Relaxed structures from a DFT study of the aqueous cleavage of the Si-O bond of SiF3-OSiH3 (a cluster model of SiO2) by HF with HCl; 3 further explicit waters, its parts already together

They can include metastable forms and fragments. Learned potentials proposed many of the starting structures.

The reactants' complex (1 Cl, 4 F, 11 H, 4 O and 2 Si atoms, singlet), relaxed in B3LYP-D4 in a continuum of water:
22
pbc="F F F"
F 0.277 0.056 -1.412
Si 0.658 -1.481 -1.449
F 1.328 -1.707 -2.876
F -0.68 -2.33 -1.495
O 1.674 -1.92 -0.33
Si 2.317 -2.114 1.192
F -2.462 2.154 -1.097
Cl -0.991 -1.003 1.582
O -0.226 3.035 -0.249
O 0.518 1.635 1.615
O -2.991 -0.074 -0.5
H 2.326 -0.814 1.892
H 1.546 -3.134 1.929
H 3.705 -2.583 0.979
H 0.128 2.386 0.577
H -1.104 2.679 -0.599
H -2.689 1.134 -0.838
H 0.417 2.986 -0.979
H 0.027 0.764 1.612
H 1.459 1.404 1.529
H -2.337 -0.408 0.183
H -2.901 -0.666 -1.266

The products' complex (1 Cl, 4 F, 11 H, 4 O and 2 Si atoms, singlet), relaxed in B3LYP-D4 in a continuum of water:
22
pbc="F F F"
F 2.96 -1.803 -0.514
Si 1.973 -0.715 -1.189
F 2.47 0.745 -1.671
F 2.179 -1.35 -2.702
O -1.592 1.212 -0.225
Si -1.775 1.272 -1.889
F 0.397 -1.076 -1.158
Cl 0.716 2.767 0.872
O 0.424 -1.373 2.255
O -1.881 -0.808 1.219
O 1.822 0.035 0.488
H -2.443 0.012 -2.276
H -0.454 1.406 -2.542
H -2.624 2.432 -2.251
H -2.53 -0.607 1.918
H 1.472 0.983 0.582
H 0.531 -1.082 3.177
H 0.612 -2.328 2.258
H -0.991 -1.037 1.665
H -1.763 0.045 0.614
H 1.365 -0.515 1.19
H -0.87 1.783 0.178

An intermediate (1 Cl, 4 F, 11 H, 4 O and 2 Si atoms, singlet), relaxed in B3LYP-D4 in a continuum of water:
22
pbc="F F F"
F -1.41 2.114 2.59
Si -0.147 1.323 1.806
F 1.178 0.545 1.044
F 0.321 2.72 1.116
O -1.208 0.311 1.002
Si -2.87 0.145 1.215
F 0.48 0.883 3.241
Cl 0.275 1.14 -3.141
O 1.858 -2.12 -1.163
O -0.51 -0.966 -1.176
O 2.405 0.436 -1.21
H -3.254 -0.967 0.318
H -3.573 1.381 0.813
H -3.17 -0.208 2.618
H 0.338 -1.509 -1.096
H 2.04 -2.697 -1.925
H 1.975 0.634 -0.327
H 2.161 -2.607 -0.378
H -0.692 -0.499 -0.294
H -0.325 -0.244 -1.87
H 1.745 0.761 -1.923
H 2.383 -0.576 -1.261

An intermediate (1 Cl, 4 F, 11 H, 4 O and 2 Si atoms, singlet), relaxed in B3LYP-D4 in a continuum of water:
22
pbc="F F F"
F 2.468 -2.388 -0.62
Si 1.621 -0.973 -0.715
F 2.966 -0.016 -0.586
F 1.558 -0.914 -2.372
O 0.59 0.617 -0.71
Si -0.348 1.245 -1.994
F 0.139 -1.805 -0.63
Cl 0.945 1.961 1.892
O -2.012 1.021 1.645
O -2.01 -1.255 0.776
O 1.551 -0.903 1.178
H -1.123 2.337 -1.371
H -1.219 0.161 -2.48
H 0.545 1.757 -3.05
H -2.015 -1.873 1.528
H 1.432 -0.004 1.606
H -1.093 1.371 1.769
H -2.441 1.618 1.009
H -1.194 -1.45 0.24
H -1.982 -0.202 1.166
H 0.923 -1.508 1.611
H 0.698 1.203 0.109

An intermediate (1 Cl, 4 F, 11 H, 4 O and 2 Si atoms, singlet), relaxed in B3LYP-D4 in a continuum of water:
22
pbc="F F F"
F -1.026 1.487 1.457
Si -0.56 0.045 2.008
F 0.447 -0.152 3.262
F -1.889 -0.101 2.973
O 0.954 0.228 0.98
Si 2.568 -0.181 1.371
F -0.955 -1.269 1.136
Cl 0.7 -1.585 -2.972
O -1.853 -1.413 -1.501
O -2.165 1.052 -1.612
O 0.594 1.016 -1.357
H 3.293 -0.035 0.094
H 2.584 -1.573 1.857
H 3.067 0.764 2.388
H -1.218 1.302 -1.505
H -0.982 -1.543 -2.031
H 0.802 0.583 -0.012
H -1.631 -1.602 -0.565
H -2.623 1.413 -0.836
H -2.066 -0.367 -1.54
H 0.734 0.234 -1.96
H 1.225 1.7 -1.635

An intermediate (1 Cl, 4 F, 11 H, 4 O and 2 Si atoms, singlet), relaxed in B3LYP-D4 in a continuum of water:
22
pbc="F F F"
F 1.601 1.269 -2.103
Si 1.274 0.924 -0.511
F 1.71 2.437 0.051
F 2.813 0.325 -0.209
O 0.705 -0.718 -0.827
Si 1.682 -2.064 -1.033
F -0.354 1.47 -0.686
Cl -1.875 -0.748 2.343
O 0.857 0.549 1.365
O -1.66 -1.296 -0.637
O -2.148 1.903 1.044
H 2.681 -1.833 -2.098
H 0.754 -3.143 -1.446
H 2.344 -2.448 0.232
H -2.248 -0.689 -1.123
H -2.166 1.012 1.553
H 0.915 1.328 1.944
H 0.046 0.052 1.637
H -1.857 -1.183 0.342
H -0.603 -0.985 -0.778
H -3.02 2.035 0.624
H -1.448 1.805 0.316
